Relaxed structures: P-62m TaN(10-10) on P21/c La2Si2O7(001)

3 cells of TaN(10-10) on 1 of La2Si2O7(001), with [1-210] along [100]; the film is strained by +4.5% and +0.4% in the plane and −1.9% along its normal. The learned potential PET-MAD placed the film on the substrate, for up to three pairs of terminations. DFT then relaxed up to 6 Å on each side of the interface, with the rest of the substrate held and the rest of the film rigid, and the same atoms of each slab alone.

The interface (12 La, 27 N, 42 O, 12 Si and 27 Ta atoms), relaxed in r2SCAN+rVV10:
120
Lattice="5.4243 0 0 0 8.7458 0 0 0 46.08" pbc="T T F"
O 3.498 3.251 6.689
La 1.684 2.153 7.227
O 0.544 3.92 7.313
Si 4.408 4.219 7.632
O 4.05 5.777 7.667
O 1.246 6.981 8.838
O 0.098 1.232 8.901
La 4.316 7.543 8.924
O 2.94 1.236 9.134
O 4.152 3.617 9.176
Si 4.285 2.062 9.601
Si 1.471 6.635 10.38
O 1.414 5.079 10.851
O 2.853 7.35 10.884
La 1.464 0.928 11.149
O 0.222 7.448 11.106
O 4.529 1.913 11.187
O 1.965 2.873 12.278
Si 1.575 4.435 12.342
La 4.201 7.076 13.029
O 0.219 4.668 13.222
O 2.808 5.109 13.156
O 2.728 0.295 13.319
O 0.138 0.736 13.386
La 4.169 2.703 13.513
Si 1.371 0.062 14.2
O 0.981 7.246 14.263
O 3.78 6.428 15.328
La 1.494 5.317 15.384
O 2.77 3.097 15.519
O 1.542 0.685 15.693
O 0.181 3.019 15.775
Si 1.545 2.225 16.2
Si 4.066 6.52 16.911
O 0.006 5.727 17.335
O 4.07 8.061 17.417
O 2.841 5.648 17.591
La 4.117 3.428 17.727
O 1.832 2.318 17.782
O 4.63 1.5 18.847
Si 4.24 8.684 18.91
La 1.442 6.043 19.598
O 0.049 8.01 19.725
O 2.884 8.451 19.791
O 5.393 4.078 19.888
O 2.803 3.637 19.954
La 1.41 1.67 20.081
Si 4.041 4.285 20.79
O 3.661 5.849 20.878
O 1.063 6.807 21.852
La 4.156 7.829 21.921
O 5.392 1.264 22.036
O 4.215 3.64 22.28
O 2.758 1.389 22.357
Si 4.173 2.095 22.782
Si 1.323 6.671 23.425
O 1.457 5.077 23.82
O 2.645 7.516 23.895
O 0.104 7.534 24.13
La 1.291 1.104 24.347
O 4.466 1.811 24.339
Si 0.89 4.62 25.286
O 4.771 4.951 25.375
O 1.342 3.125 25.816
La 3.91 6.958 25.914
O 1.767 5.665 26.266
Ta 1.142 2.797 27.852
N 4.6 8.641 28.046
N 4.665 2.857 28.071
Ta 1.159 5.812 28.104
N 4.619 5.804 28.113
Ta 1.12 8.72 28.12
Ta 4.069 1.397 29.416
Ta 4.093 4.3 29.442
Ta 4.046 7.234 29.489
N 2.376 2.854 29.589
N 2.396 5.755 29.716
N 2.394 8.707 29.722
N 5.123 2.847 30.701
N 5.136 5.767 30.721
N 5.127 8.69 30.714
Ta 1.336 1.404 30.91
Ta 1.336 4.303 30.917
Ta 1.335 7.233 30.944
N 1.947 2.855 32.404
Ta 4.033 2.85 32.404
N 1.945 5.762 32.418
Ta 4.032 5.763 32.412
N 1.943 8.697 32.42
Ta 4.029 8.688 32.413
Ta 1.341 1.401 33.894
Ta 1.341 4.316 33.894
Ta 1.341 7.232 33.894
N 5.129 2.848 34.131
N 5.129 5.763 34.131
N 5.129 8.678 34.131
N 2.418 2.845 35.109
N 2.418 5.761 35.109
N 2.418 8.676 35.109
Ta 4.066 1.392 35.318
Ta 4.066 4.307 35.318
Ta 4.066 7.222 35.318
N 4.738 2.848 36.753
N 4.738 5.763 36.753
N 4.738 8.679 36.753
Ta 1.396 2.847 36.89
Ta 1.396 5.763 36.89
Ta 1.396 8.678 36.89
Ta 4.218 1.392 38.233
Ta 4.218 4.307 38.233
Ta 4.218 7.222 38.233
N 2.717 2.848 38.709
N 2.717 5.763 38.709
N 2.717 8.679 38.709
N 0.002 2.847 39.292
N 0.002 5.763 39.292
N 0.002 8.678 39.292
Ta 1.435 1.391 39.478
Ta 1.435 4.306 39.478
Ta 1.435 7.221 39.478

The strained slab of P-62m TaN(10-10) alone (27 N and 27 Ta atoms), relaxed in r2SCAN+rVV10:
54
Lattice="5.4243 0 0 0 8.7458 0 0 0 25.6" pbc="T T F"
Ta 1.174 2.855 7.08
Ta 1.174 5.77 7.08
Ta 1.174 8.685 7.08
N 4.687 2.854 7.161
N 4.687 5.769 7.161
N 4.687 8.684 7.161
Ta 4.073 1.396 8.501
Ta 4.073 4.311 8.501
Ta 4.073 7.227 8.501
N 2.371 2.854 8.719
N 2.371 5.769 8.719
N 2.371 8.685 8.719
N 5.12 2.853 9.777
N 5.12 5.769 9.777
N 5.12 8.684 9.777
Ta 1.331 1.397 9.982
Ta 1.331 4.312 9.982
Ta 1.331 7.227 9.982
N 1.937 2.855 11.467
Ta 4.025 2.851 11.47
N 1.937 5.77 11.468
Ta 4.025 5.767 11.47
N 1.937 8.686 11.467
Ta 4.025 8.682 11.47
Ta 1.333 1.4 12.952
Ta 1.333 4.315 12.952
Ta 1.333 7.231 12.952
N 5.121 2.847 13.188
N 5.121 5.762 13.188
N 5.121 8.677 13.188
N 2.41 2.845 14.166
N 2.41 5.76 14.166
N 2.41 8.675 14.166
Ta 4.058 1.391 14.376
Ta 4.058 4.306 14.376
Ta 4.058 7.221 14.376
N 4.73 2.847 15.811
N 4.73 5.763 15.811
N 4.73 8.678 15.811
Ta 1.388 2.846 15.948
Ta 1.388 5.761 15.948
Ta 1.388 8.677 15.948
Ta 4.21 1.391 17.291
Ta 4.21 4.306 17.291
Ta 4.21 7.221 17.291
N 2.709 2.847 17.766
N 2.709 5.763 17.766
N 2.709 8.678 17.766
N 5.418 2.846 18.35
N 5.418 5.762 18.35
N 5.418 8.677 18.35
Ta 1.428 1.39 18.536
Ta 1.428 4.305 18.536
Ta 1.428 7.22 18.536

The interface (12 La, 27 N, 42 O, 12 Si and 27 Ta atoms), relaxed in r2SCAN+rVV10:
120
Lattice="5.4243 0 0 0 8.7458 0 0 0 46.08" pbc="T T F"
O 3.498 3.251 6.609
La 1.684 2.153 7.147
O 0.544 3.92 7.233
Si 4.408 4.219 7.552
O 4.05 5.777 7.587
O 0.098 1.232 8.821
O 1.246 6.981 8.758
La 4.316 7.543 8.844
O 2.94 1.236 9.055
O 4.152 3.617 9.096
Si 4.285 2.062 9.521
Si 1.471 6.635 10.3
O 1.414 5.079 10.771
O 2.853 7.35 10.804
O 0.222 7.448 11.026
La 1.464 0.928 11.069
O 4.529 1.913 11.107
O 1.965 2.873 12.198
Si 1.575 4.435 12.262
La 4.201 7.076 12.949
O 0.219 4.668 13.142
O 2.808 5.109 13.076
O 2.728 0.295 13.239
O 0.138 0.736 13.305
La 4.169 2.703 13.433
Si 1.371 0.062 14.12
O 0.981 7.246 14.183
O 3.78 6.428 15.248
La 1.494 5.317 15.304
O 2.77 3.097 15.439
O 1.542 0.685 15.613
O 0.181 3.019 15.695
Si 1.545 2.225 16.119
Si 4.066 6.52 16.831
O 0.006 5.727 17.255
O 4.07 8.061 17.337
O 2.841 5.648 17.511
La 4.117 3.428 17.647
O 1.832 2.318 17.702
O 4.63 1.5 18.767
Si 4.24 8.684 18.831
La 1.442 6.043 19.518
O 0.049 8.01 19.645
O 2.884 8.451 19.711
O 5.393 4.078 19.808
O 2.803 3.637 19.874
La 1.41 1.67 20.001
Si 4.039 4.293 20.706
O 3.673 5.859 20.778
O 1.087 6.757 21.785
La 4.156 7.839 21.837
O 5.388 1.3 21.973
O 4.172 3.661 22.211
O 2.753 1.38 22.281
Si 4.155 2.108 22.707
Si 1.331 6.713 23.365
O 2.717 7.437 23.813
O 1.143 5.149 23.874
O 0.158 7.686 23.987
La 1.289 1.189 24.314
O 4.417 1.859 24.28
Si 1.297 4.75 25.438
O 1.4 3.161 25.806
La 4.128 7.264 25.88
O 2.582 5.532 26.029
O 0.16 5.436 26.388
Ta 1.647 2.754 27.889
Ta 1.652 5.78 27.94
Ta 1.646 8.694 28.079
N 3.164 1.362 28.184
N 3.136 4.242 28.247
N 3.215 7.203 28.203
N 0.449 1.415 29.035
N 0.455 4.267 28.977
N 0.45 7.162 29.023
Ta 4.251 2.832 29.35
Ta 4.257 5.714 29.374
Ta 4.317 8.653 29.365
Ta 1.573 4.269 30.745
Ta 1.57 1.377 30.798
N 3.669 1.37 30.834
N 3.667 4.272 30.844
Ta 1.569 7.185 30.792
N 3.662 7.186 30.837
Ta 4.291 2.817 32.308
Ta 4.29 5.732 32.309
Ta 4.287 8.649 32.302
N 0.502 1.365 32.541
N 0.514 4.279 32.516
N 0.503 7.194 32.537
N 3.213 1.355 33.513
N 3.213 4.27 33.513
N 3.213 7.186 33.513
Ta 1.576 2.825 33.749
Ta 1.576 5.741 33.749
Ta 1.576 8.656 33.749
N 0.981 1.365 35.243
Ta 4.341 1.362 35.214
N 0.981 4.28 35.243
Ta 4.341 4.277 35.214
N 0.981 7.195 35.243
Ta 4.341 7.192 35.214
Ta 1.594 2.822 36.715
Ta 1.594 5.738 36.715
Ta 1.594 8.653 36.715
N 3.235 1.363 36.895
N 3.235 4.278 36.895
N 3.235 7.193 36.895
N 0.549 1.361 37.998
N 0.549 4.276 37.998
N 0.549 7.192 37.998
Ta 4.264 2.823 38.191
Ta 4.264 5.738 38.191
Ta 4.264 8.653 38.191
N 3.623 1.365 39.531
N 3.623 4.28 39.531
N 3.623 7.195 39.531
Ta 1.733 1.362 39.643
Ta 1.733 4.277 39.643
Ta 1.733 7.193 39.643

The strained slab of P-62m TaN(10-10) alone (27 N and 27 Ta atoms), relaxed in r2SCAN+rVV10:
54
Lattice="5.4243 0 0 0 8.7458 0 0 0 25.6" pbc="T T F"
Ta 1.767 2.848 6.985
Ta 1.767 5.764 6.985
Ta 1.767 8.679 6.985
N 3.243 1.39 7.107
N 3.243 4.305 7.107
N 3.243 7.22 7.107
N 0.524 1.39 7.913
N 0.524 4.306 7.913
N 0.524 7.221 7.913
Ta 4.362 2.848 8.26
Ta 4.362 5.763 8.26
Ta 4.362 8.678 8.26
Ta 1.646 1.391 9.704
N 3.739 1.39 9.74
Ta 1.646 4.306 9.704
N 3.739 4.305 9.74
Ta 1.646 7.221 9.704
N 3.739 7.22 9.74
Ta 4.365 2.846 11.215
Ta 4.365 5.762 11.215
Ta 4.365 8.677 11.215
N 0.577 1.393 11.446
N 0.577 4.308 11.446
N 0.577 7.223 11.446
N 3.289 1.384 12.424
N 3.289 4.299 12.424
N 3.289 7.214 12.424
Ta 1.652 2.854 12.661
Ta 1.652 5.77 12.661
Ta 1.652 8.685 12.661
Ta 4.417 1.39 14.126
Ta 4.417 4.306 14.126
Ta 4.417 7.221 14.126
N 1.056 1.393 14.155
N 1.056 4.309 14.155
N 1.056 7.224 14.155
Ta 1.67 2.851 15.627
Ta 1.67 5.766 15.627
Ta 1.67 8.682 15.627
N 3.311 1.392 15.807
N 3.311 4.307 15.807
N 3.311 7.222 15.807
N 0.625 1.39 16.909
N 0.625 4.305 16.909
N 0.625 7.22 16.909
Ta 4.34 2.852 17.102
Ta 4.34 5.767 17.102
Ta 4.34 8.682 17.102
N 3.699 1.393 18.443
N 3.699 4.309 18.443
N 3.699 7.224 18.443
Ta 1.809 1.391 18.554
Ta 1.809 4.306 18.554
Ta 1.809 7.221 18.554

The interface (12 La, 27 N, 42 O, 12 Si and 27 Ta atoms), relaxed in r2SCAN+rVV10:
120
Lattice="5.4243 0 0 0 8.7458 0 0 0 48" pbc="T T F"
O 3.498 3.251 7.43
La 1.684 2.153 7.968
O 0.544 3.92 8.054
Si 4.408 4.219 8.373
O 4.05 5.777 8.408
O 0.098 1.232 9.642
O 1.246 6.981 9.579
La 4.316 7.543 9.665
O 2.94 1.236 9.876
O 4.152 3.617 9.918
Si 4.285 2.062 10.343
Si 1.471 6.635 11.122
O 1.414 5.079 11.592
O 2.853 7.35 11.625
O 0.222 7.448 11.847
La 1.464 0.928 11.89
O 4.529 1.913 11.928
O 1.965 2.873 13.02
Si 1.575 4.435 13.083
La 4.201 7.076 13.77
O 2.808 5.109 13.898
O 0.219 4.668 13.964
O 2.728 0.295 14.061
O 0.138 0.736 14.127
La 4.169 2.703 14.254
Si 1.371 0.062 14.941
O 0.981 7.246 15.005
La 1.494 5.317 16.125
O 3.78 6.428 16.069
O 2.77 3.097 16.26
O 1.542 0.685 16.434
O 0.181 3.019 16.517
Si 1.545 2.225 16.941
Si 4.066 6.52 17.652
O 0.006 5.727 18.076
O 4.07 8.061 18.158
O 2.841 5.648 18.333
O 1.832 2.318 18.524
La 4.117 3.428 18.468
O 4.63 1.5 19.588
Si 4.24 8.684 19.652
La 1.442 6.043 20.339
O 0.049 8.01 20.466
O 2.884 8.451 20.532
O 5.393 4.078 20.629
O 2.803 3.637 20.695
La 1.41 1.67 20.822
Si 4.04 4.291 21.526
O 3.653 5.855 21.611
O 1.02 6.707 22.65
La 4.164 7.822 22.679
O 5.367 1.248 22.769
O 4.232 3.642 23.006
O 2.722 1.433 23.082
Si 4.153 2.1 23.511
Si 1.333 6.733 24.216
O 2.615 7.675 24.614
O 1.795 5.244 24.787
O 0.087 7.525 24.927
La 1.261 1.101 25.08
O 4.447 1.808 25.061
O 4.82 4.851 25.685
Si 0.916 4.565 25.988
O 1.29 3.088 26.572
La 3.728 6.574 26.586
O 1.562 5.401 27.318
N 4.814 7.989 28.425
N 4.782 2.254 28.479
N 4.784 5.18 28.53
Ta 0.772 3.769 28.667
Ta 0.602 0.785 28.799
Ta 0.863 6.653 28.82
N 1.558 2.257 30.073
Ta 3.632 2.293 30.084
Ta 3.626 5.177 30.134
Ta 3.61 8.052 30.085
N 1.545 5.135 30.154
N 1.531 8.087 30.191
Ta 0.965 0.791 31.626
Ta 0.96 3.7 31.612
Ta 0.946 6.618 31.659
N 4.72 2.249 31.832
N 4.708 8.078 31.836
N 4.728 5.165 31.866
N 2.032 2.245 32.827
N 2.031 5.156 32.841
N 2.03 8.079 32.847
Ta 3.665 0.793 33.06
Ta 3.663 3.706 33.067
Ta 3.662 6.625 33.072
Ta 0.924 2.239 34.55
Ta 0.924 5.154 34.55
Ta 0.924 8.069 34.55
N 4.273 2.256 34.553
N 4.273 5.171 34.553
N 4.273 8.087 34.553
Ta 3.667 0.794 36.04
Ta 3.667 3.709 36.04
Ta 3.667 6.625 36.04
N 2.031 2.246 36.255
N 2.031 5.161 36.255
N 2.031 8.076 36.255
N 4.73 2.248 37.269
N 4.73 5.163 37.269
N 4.73 8.078 37.269
Ta 0.949 0.79 37.467
Ta 0.949 3.706 37.467
Ta 0.949 6.621 37.467
N 1.523 2.246 38.985
Ta 3.589 2.246 38.992
N 1.523 5.161 38.985
Ta 3.589 5.161 38.992
N 1.523 8.077 38.985
Ta 3.589 8.076 38.992
Ta 0.642 0.79 40.283
Ta 0.642 3.705 40.283
Ta 0.642 6.62 40.283
N 4.719 2.247 40.604
N 4.719 5.163 40.604
N 4.719 8.078 40.604

The strained slab of P-62m TaN(10-10) alone (27 N and 27 Ta atoms), relaxed in r2SCAN+rVV10:
54
Lattice="5.4243 0 0 0 8.7458 0 0 0 25.6" pbc="T T F"
N 5.236 1.697 6.653
N 5.236 4.612 6.652
N 5.236 7.528 6.653
Ta 1.028 0.239 7.089
Ta 1.028 3.155 7.089
Ta 1.028 6.07 7.089
Ta 3.953 1.697 8.277
Ta 3.953 4.613 8.277
Ta 3.953 7.528 8.277
N 1.889 1.697 8.435
N 1.889 4.612 8.435
N 1.889 7.527 8.435
Ta 1.267 0.239 9.893
Ta 1.268 3.154 9.893
Ta 1.267 6.07 9.893
N 5.005 1.698 10.058
N 5.005 4.614 10.058
N 5.005 7.529 10.058
N 2.342 1.696 11.093
N 2.342 4.611 11.093
N 2.342 7.526 11.093
Ta 3.968 0.242 11.302
Ta 3.968 3.157 11.302
Ta 3.968 6.073 11.302
Ta 1.228 1.688 12.793
N 4.577 1.705 12.796
Ta 1.228 4.603 12.793
N 4.577 4.621 12.796
Ta 1.228 7.519 12.793
N 4.577 7.536 12.796
Ta 3.971 0.243 14.284
Ta 3.971 3.158 14.284
Ta 3.971 6.074 14.284
N 2.335 1.695 14.499
N 2.335 4.61 14.499
N 2.335 7.526 14.499
N 5.034 1.697 15.512
N 5.034 4.612 15.512
N 5.034 7.527 15.512
Ta 1.252 0.239 15.71
Ta 1.252 3.155 15.71
Ta 1.252 6.07 15.71
N 1.827 1.695 17.229
Ta 3.893 1.695 17.235
N 1.827 4.61 17.229
Ta 3.893 4.61 17.235
N 1.827 7.526 17.229
Ta 3.893 7.526 17.235
Ta 0.946 0.239 18.527
Ta 0.946 3.154 18.527
Ta 0.946 6.069 18.527
N 5.023 1.696 18.847
N 5.023 4.612 18.847
N 5.023 7.527 18.847
